Relaxed surfaces of Pd2NiSi3 (P21/c)

Miller indices refer to the conventional cell with roughly a = 10.3 Å, b = 5.4 Å, c = 6.9 Å, beta = 119.9°. A slab's termination, or an adsorbate's site, needn't be the most stable one. Unless it was free, the lattice is the bulk crystal's, which may come from another functional.

A (100) slab (4 Ni, 8 Pd and 12 Si atoms), relaxed in r2SCAN:
24
Lattice="5.4831 0 0 0 6.8587 0 0 0 22.106" pbc="T T F"
Si 4.584 2.42 7.339
Si 3.641 5.849 7.339
Pd 5.482 0.345 8.174
Pd 2.743 3.775 8.174
Pd 2.806 1.021 8.42
Pd 5.418 4.45 8.42
Si 0.98 2.4 9.152
Si 1.762 5.829 9.152
Si 4.449 0.962 10.28
Si 3.775 4.392 10.28
Ni 2.719 2.376 10.921
Ni 0.023 5.806 10.921
Ni 5.46 2.931 11.185
Ni 2.764 6.361 11.185
Si 1.034 0.916 11.826
Si 1.708 4.345 11.826
Si 3.721 2.907 12.954
Si 4.504 6.337 12.954
Pd 2.677 0.857 13.686
Pd 0.065 4.287 13.686
Pd 0.002 1.533 13.932
Pd 2.74 4.962 13.932
Si 1.843 2.888 14.767
Si 0.899 6.317 14.767

A (100) slab with CO added as an adsorbate (1 C, 4 Ni, 1 O, 8 Pd and 12 Si atoms), relaxed in r2SCAN with the first 14 atoms held:
26
Lattice="5.4831 0 0 0 6.8587 0 0 0 22.106" pbc="T T F"
Si 4.584 2.42 6.089
Si 3.641 5.849 6.089
Pd 5.482 0.345 6.924
Pd 2.743 3.775 6.924
Pd 2.806 1.021 7.17
Pd 5.418 4.45 7.17
Si 0.98 2.4 7.902
Si 1.762 5.829 7.902
Si 4.449 0.962 9.03
Si 3.775 4.392 9.03
Ni 2.719 2.376 9.671
Ni 0.023 5.806 9.671
Ni 5.46 2.931 9.935
Ni 2.764 6.361 9.935
Si 1.023 0.917 10.577
Si 1.701 4.354 10.561
Si 3.744 2.881 11.714
Si 4.543 6.298 11.727
Pd 2.7 0.821 12.421
Pd 0.071 4.262 12.501
Pd 5.477 1.478 12.72
Pd 2.752 4.93 12.68
Si 1.809 2.835 13.467
Si 0.946 6.292 13.547
C 2.432 2.838 15.182
O 2.774 2.828 16.276

A (100) slab with CO added as an adsorbate (1 C, 4 Ni, 1 O, 8 Pd and 12 Si atoms), relaxed in r2SCAN with the first 14 atoms held:
26
Lattice="5.4831 0 0 0 6.8587 0 0 0 22.106" pbc="T T F"
Si 4.584 2.42 6.089
Si 3.641 5.849 6.089
Pd 5.482 0.345 6.924
Pd 2.743 3.775 6.924
Pd 2.806 1.021 7.17
Pd 5.418 4.45 7.17
Si 0.98 2.4 7.902
Si 1.762 5.829 7.902
Si 4.449 0.962 9.03
Si 3.775 4.392 9.03
Ni 2.719 2.376 9.671
Ni 0.023 5.806 9.671
Ni 5.46 2.931 9.935
Ni 2.764 6.361 9.935
Si 1.723 4.334 10.484
Si 1.058 0.946 10.674
Si 3.694 2.844 11.751
Si 4.507 6.444 11.76
Pd 0.031 4.31 12.199
Pd 2.762 4.977 12.497
Pd 2.654 0.907 12.637
Pd 0.011 1.519 12.824
Si 1.597 3.215 13.695
Si 0.974 6.076 13.656
C 1.102 4.683 15.162
O 1.02 4.665 16.329

A (100) slab (4 Ni, 8 Pd and 12 Si atoms), relaxed in HSE06+D4 with the first 14 atoms held:
24
Lattice="5.4831 0 0 0 6.8587 0 0 0 22.106" pbc="T T F"
Si 4.584 2.42 6.089
Si 3.641 5.849 6.089
Pd 5.482 0.345 6.924
Pd 2.743 3.775 6.924
Pd 2.806 1.021 7.17
Pd 5.418 4.45 7.17
Si 0.98 2.4 7.902
Si 1.762 5.829 7.902
Si 4.449 0.962 9.03
Si 3.775 4.392 9.03
Ni 2.719 2.376 9.671
Ni 0.023 5.806 9.671
Ni 5.46 2.931 9.935
Ni 2.764 6.361 9.935
Si 1.039 0.919 10.494
Si 1.703 4.349 10.494
Si 3.742 2.969 11.624
Si 4.483 6.398 11.624
Pd 2.676 0.925 12.353
Pd 0.066 4.355 12.353
Pd 5.478 1.597 12.59
Pd 2.747 5.026 12.59
Si 1.838 2.955 13.345
Si 0.903 6.384 13.345

A (100) slab with CO added as an adsorbate (1 C, 4 Ni, 1 O, 8 Pd and 12 Si atoms), relaxed in HSE06+D4 with the first 14 atoms held:
26
Lattice="5.4831 0 0 0 6.8587 0 0 0 22.106" pbc="T T F"
Si 4.584 2.42 6.089
Si 3.641 5.849 6.089
Pd 5.482 0.345 6.924
Pd 2.743 3.775 6.924
Pd 2.806 1.021 7.17
Pd 5.418 4.45 7.17
Si 0.98 2.4 7.902
Si 1.762 5.829 7.902
Si 4.449 0.962 9.03
Si 3.775 4.392 9.03
Ni 2.719 2.376 9.671
Ni 0.023 5.806 9.671
Ni 5.46 2.931 9.935
Ni 2.764 6.361 9.935
Si 1.032 0.926 10.501
Si 1.69 4.358 10.475
Si 3.748 2.925 11.644
Si 4.519 6.347 11.642
Pd 2.702 0.87 12.337
Pd 0.062 4.315 12.415
Pd 5.466 1.53 12.641
Pd 2.752 4.982 12.589
Si 1.8 2.886 13.311
Si 0.942 6.346 13.367
C 2.587 2.902 14.979
O 3.004 2.896 16.036
